Relaxed structures: Cr(110) on ZnWO4(010) (wolframite structure)

The metal film is strained to fit the substrate, and the learned potential PET-MAD placed it. DFT then relaxed the substrate's upper half and the film's two nearest planes, with the rest of the film rigid.

The substrate's slab alone (48 O, 12 W and 12 Zn atoms), relaxed in r2SCAN+rVV10:
72
Lattice="-4.9013 0 0 0.1142 -13.9706 0 0 0 28.7055" pbc="T T F"
O -2.002 -12.769 5.503
O -0.241 -10.504 5.5
O -2.04 -8.113 5.503
O -0.279 -5.847 5.5
O -2.078 -3.456 5.503
O -0.317 -1.19 5.5
Zn -3.553 -13.964 6.032
Zn -3.591 -9.308 6.032
Zn -3.629 -4.651 6.032
W -1.123 -11.633 6.558
W -1.161 -6.977 6.558
W -1.199 -2.32 6.558
O -4.516 -12.67 7.081
O -2.633 -10.606 7.081
O -4.554 -8.013 7.081
O -2.671 -5.949 7.081
O -4.592 -3.357 7.081
O -2.709 -1.292 7.081
O -2.045 -12.655 8.256
O -0.21 -10.627 8.253
O -2.083 -7.998 8.256
O -0.248 -5.97 8.253
O -2.121 -3.341 8.256
O -0.286 -1.313 8.253
W -3.578 -11.645 8.725
W -3.616 -6.988 8.725
W -3.654 -2.331 8.725
Zn -1.148 -9.316 9.477
Zn -1.187 -4.659 9.477
Zn -1.225 -0.002 9.477
O -4.322 -12.837 9.826
O -2.84 -10.447 9.826
O -4.36 -8.18 9.826
O -2.878 -5.79 9.826
O -4.398 -3.523 9.826
O -2.916 -1.134 9.826
O -1.871 -12.837 11.219
O -0.389 -10.447 11.219
O -1.909 -8.18 11.219
O -0.427 -5.79 11.219
O -1.947 -3.523 11.219
O -0.465 -1.134 11.219
Zn -3.599 -9.314 11.568
Zn -3.637 -4.657 11.568
Zn -3.675 -0.001 11.568
W -1.13 -11.642 12.32
W -1.168 -6.985 12.32
W -1.206 -2.328 12.32
O -4.498 -12.658 12.79
O -2.663 -10.629 12.789
O -4.536 -8.001 12.79
O -2.701 -5.973 12.789
O -4.574 -3.344 12.79
O -2.739 -1.316 12.789
O -2.073 -12.677 13.963
O -0.19 -10.613 13.963
O -2.111 -8.02 13.963
O -0.228 -5.957 13.963
O -2.149 -3.364 13.963
O -0.266 -1.3 13.963
W -3.583 -11.647 14.486
W -3.621 -6.99 14.486
W -3.659 -2.333 14.486
Zn -1.151 -9.318 15.011
Zn -1.19 -4.661 15.011
Zn -1.228 -0.004 15.011
O -4.463 -12.779 15.541
O -2.702 -10.513 15.54
O -4.501 -8.122 15.541
O -2.74 -5.856 15.54
O -4.539 -3.465 15.541
O -2.778 -1.2 15.54

The strained film alone (48 Cr atoms), relaxed in r2SCAN+rVV10:
48
Lattice="-4.9013 0 0 0.1142 -13.9706 0 0 0 28.7055" pbc="T T F"
Cr -2.431 -13.744 17.576
Cr 0.02 -13.744 17.576
Cr -4.084 -11.416 17.576
Cr -1.633 -11.416 17.576
Cr -3.286 -9.087 17.576
Cr -0.835 -9.087 17.576
Cr -2.488 -6.759 17.576
Cr -0.037 -6.759 17.576
Cr -4.141 -4.43 17.576
Cr -1.69 -4.43 17.576
Cr -3.343 -2.102 17.576
Cr -0.892 -2.102 17.576
Cr -3.257 -12.58 19.689
Cr -0.807 -12.58 19.689
Cr -2.46 -10.252 19.689
Cr -0.009 -10.252 19.689
Cr -4.112 -7.923 19.689
Cr -1.662 -7.923 19.689
Cr -3.314 -5.595 19.689
Cr -0.864 -5.595 19.689
Cr -2.517 -3.266 19.689
Cr -0.066 -3.266 19.689
Cr -4.169 -0.938 19.689
Cr -1.719 -0.938 19.689
Cr -2.431 -13.744 21.806
Cr 0.02 -13.744 21.806
Cr -4.084 -11.416 21.806
Cr -1.633 -11.416 21.806
Cr -3.286 -9.087 21.806
Cr -0.835 -9.087 21.806
Cr -2.488 -6.759 21.806
Cr -0.037 -6.759 21.806
Cr -4.141 -4.43 21.806
Cr -1.69 -4.43 21.806
Cr -3.343 -2.102 21.806
Cr -0.892 -2.102 21.806
Cr -3.257 -12.58 23.888
Cr -0.807 -12.58 23.888
Cr -2.459 -10.252 23.888
Cr -0.009 -10.252 23.888
Cr -4.112 -7.923 23.888
Cr -1.661 -7.923 23.888
Cr -3.314 -5.595 23.888
Cr -0.864 -5.595 23.888
Cr -2.516 -3.266 23.888
Cr -0.066 -3.266 23.888
Cr -4.169 -0.938 23.888
Cr -1.719 -0.938 23.888
